Relaxed structures from a DFT study of gaseous RhF2(NH2); name: amidodifluororhodium

They can include metastable forms and fragments. An ion may have rearranged or come apart. Learned potentials proposed many of the starting structures.

The neutral form of RhF2(NH2) (2 F, 2 H, 1 N and 1 Rh atoms, triplet), relaxed in ωB97X-D3(BJ):
6
pbc="F F F"
Rh 0.069 -0.661 0.838
F -1.806 -0.785 0.983
F 1.954 -0.622 0.803
N -0.05 0.472 -0.599
H -0.946 0.76 -0.971
H 0.778 0.835 -1.054

The cation of RhF2(NH2) (2 F, 2 H, 1 N and 1 Rh atoms, charge +1, quartet), relaxed in ωB97X-D3(BJ):
6
pbc="F F F"
Rh 0.137 -0.896 0.618
F -1.656 -1.019 0.678
F 1.92 -0.978 0.709
N -0.093 0.67 -0.464
H -1.016 1.024 -0.723
H 0.707 1.2 -0.818

The anion of RhF2(NH2) (2 F, 2 H, 1 N and 1 Rh atoms, charge -1, doublet), relaxed in ωB97X-D3(BJ):
6
pbc="F F F"
Rh 0.387 -0.619 0.766
F -1.381 -0.89 1.558
F 2.182 -0.602 -0.01
N -0.247 0.818 -0.408
H -1.214 0.584 -0.629
H 0.274 0.709 -1.277
